Relaxed crystal structures

CaMo5O8 (P21/c), relaxed in r2SCAN:
{"group": "P2_1/c", "cell": {"a": 7.535, "b": 9.091, "c": 9.995, "beta": 110.22}, "sites": [["Ca", "4e", 0.2325, 0.0033, 0.4774], ["Mo", "4e", 0.1098, 0.6136, 0.4842], ["Mo", "4e", 0.1175, 0.1147, 0.8185], ["Mo", "4e", 0.3119, 0.6341, 0.3017], ["Mo", "4e", 0.3252, 0.1269, 0.1129], ["Mo", "4e", 0.4998, 0.6228, 0.5869], ["O", "4e", 0.0995, 0.5087, 0.1579], ["O", "4e", 0.1, 0.2531, 0.4783], ["O", "4e", 0.1065, 0.735, 0.832], ["O", "4e", 0.1176, 0.0017, 0.1689], ["O", "4e", 0.2942, 0.2499, 0.2797], ["O", "4e", 0.3001, 0.7473, 0.1188], ["O", "4e", 0.4844, -0.0003, 0.7357], ["O", "4e", 0.4924, 0.2212, 0.5616]]}
